Relaxed structures: C2/m MgV2O6(001) on I-42d CuInSe2(110)

6 cells of MgV2O6(001) on 2 of CuInSe2(110), with [1-30] along [1-11]; the film is strained by +3.0% and −4.1% in the plane and +0.8% along its normal. The learned potential PET-MAD placed the film on the substrate, for up to three pairs of terminations. DFT then relaxed up to 6 Å on each side of the interface, with the rest of the substrate held and the rest of the film rigid, and the same atoms of each slab alone.

The strained slab of C2/m MgV2O6(001) alone (18 Mg, 108 O and 36 V atoms), relaxed in r2SCAN+rVV10:
162
Lattice="7.1032 0 0 2.323 13.3781 0 0 0 32" pbc="T T F"
O 3.581 1.83 7.088
O 6.336 4.06 7.088
O 1.988 6.289 7.088
O 4.743 8.519 7.088
O 7.497 10.749 7.088
O 3.149 12.978 7.088
V 2.073 0.908 7.688
V 4.828 3.137 7.688
V 7.583 5.367 7.688
V 3.235 7.597 7.688
V 5.989 9.826 7.688
V 8.744 12.056 7.688
O 1.06 2.098 8.133
O 3.815 4.327 8.132
O 6.57 6.557 8.133
O 2.222 8.786 8.133
O 4.977 11.016 8.133
O 7.732 13.246 8.133
O 2.623 0.26 9.124
O 5.378 2.49 9.124
O 1.03 4.719 9.124
O 3.785 6.949 9.124
O 6.54 9.178 9.124
O 2.191 11.408 9.124
Mg 4.684 0.584 9.858
Mg 7.439 2.813 9.858
Mg 3.091 5.043 9.858
Mg 5.846 7.273 9.858
Mg 8.601 9.502 9.858
Mg 4.252 11.732 9.858
O 6.811 0.857 10.558
O 2.463 3.087 10.558
O 5.217 5.316 10.559
O 7.972 7.546 10.558
O 3.624 9.776 10.558
O 6.379 12.006 10.558
O 4.064 1.278 11.63
O 6.819 3.508 11.63
O 2.47 5.737 11.63
O 5.225 7.967 11.63
O 7.98 10.197 11.63
O 3.632 12.426 11.63
V 0.215 0.248 12.02
V 2.97 2.478 12.02
V 5.725 4.707 12.02
V 1.377 6.937 12.02
V 4.131 9.167 12.02
V 6.886 11.396 12.02
O 1.462 1.538 12.536
O 4.217 3.768 12.536
O 6.972 5.997 12.536
O 2.624 8.227 12.536
O 5.379 10.457 12.536
O 8.134 12.687 12.536
O 6.314 1.482 13.341
O 1.966 3.712 13.341
O 4.721 5.941 13.341
O 7.476 8.171 13.341
O 3.127 10.4 13.341
O 5.882 12.63 13.341
V 4.798 0.547 13.847
V 7.552 2.777 13.847
V 3.204 5.007 13.847
V 5.959 7.237 13.847
V 8.714 9.466 13.847
V 4.366 11.696 13.847
O 3.675 1.711 14.244
O 6.43 3.94 14.244
O 2.082 6.17 14.244
O 4.837 8.4 14.244
O 7.591 10.629 14.244
O 3.243 12.859 14.244
O 0.946 2.225 15.342
O 3.701 4.455 15.342
O 6.456 6.685 15.342
O 2.107 8.914 15.342
O 4.862 11.144 15.342
O 7.617 13.374 15.342
Mg 0.281 0.243 16.001
Mg 3.035 2.473 16.001
Mg 5.79 4.702 16.001
Mg 1.442 6.932 16.001
Mg 4.197 9.162 16.001
Mg 6.952 11.391 16.001
O 2.364 0.491 16.658
O 5.119 2.721 16.658
O 7.874 4.95 16.658
O 3.526 7.18 16.658
O 6.281 9.41 16.658
O 9.036 11.639 16.658
O 6.739 1.005 17.754
O 2.391 3.235 17.754
O 5.146 5.464 17.754
O 7.901 7.694 17.754
O 3.552 9.924 17.754
O 6.307 12.153 17.754
V 5.618 2.167 18.152
V 1.27 4.397 18.152
V 4.025 6.627 18.152
V 6.78 8.856 18.152
V 2.431 11.086 18.152
V 5.186 13.316 18.152
O 4.101 1.232 18.66
O 6.856 3.462 18.66
O 2.508 5.692 18.66
O 5.263 7.922 18.66
O 8.018 10.151 18.66
O 3.67 12.381 18.66
O 1.85 1.176 19.465
O 4.605 3.406 19.465
O 7.36 5.636 19.465
O 3.012 7.865 19.465
O 5.767 10.095 19.465
O 8.522 12.325 19.465
V 0.345 0.232 19.982
V 3.1 2.461 19.982
V 5.855 4.691 19.982
V 1.506 6.92 19.982
V 4.261 9.15 19.982
V 7.016 11.38 19.982
O 6.355 1.433 20.372
O 2.007 3.663 20.372
O 4.761 5.893 20.372
O 7.516 8.123 20.372
O 3.168 10.352 20.372
O 5.923 12.582 20.372
O 3.605 1.856 21.444
O 6.36 4.086 21.444
O 2.012 6.316 21.444
O 4.767 8.546 21.444
O 7.522 10.775 21.444
O 3.173 13.005 21.444
Mg 5.726 2.128 22.149
Mg 1.377 4.358 22.149
Mg 4.132 6.588 22.149
Mg 6.887 8.817 22.149
Mg 2.539 11.047 22.149
Mg 5.294 13.277 22.149
O 5.029 0.235 22.899
O 0.68 2.464 22.899
O 3.435 4.694 22.899
O 6.19 6.924 22.899
O 1.842 9.153 22.899
O 4.597 11.383 22.899
O 2.25 0.622 23.87
O 5.005 2.852 23.87
O 7.759 5.082 23.87
O 3.411 7.311 23.87
O 6.166 9.541 23.87
O 8.921 11.771 23.87
V 1.244 1.81 24.328
V 3.999 4.039 24.328
V 6.753 6.269 24.328
V 2.405 8.499 24.328
V 5.16 10.728 24.328
V 7.915 12.958 24.328
O 6.843 0.873 24.933
O 2.494 3.103 24.933
O 5.249 5.332 24.933
O 8.004 7.562 24.933
O 3.656 9.791 24.933
O 6.411 12.021 24.933
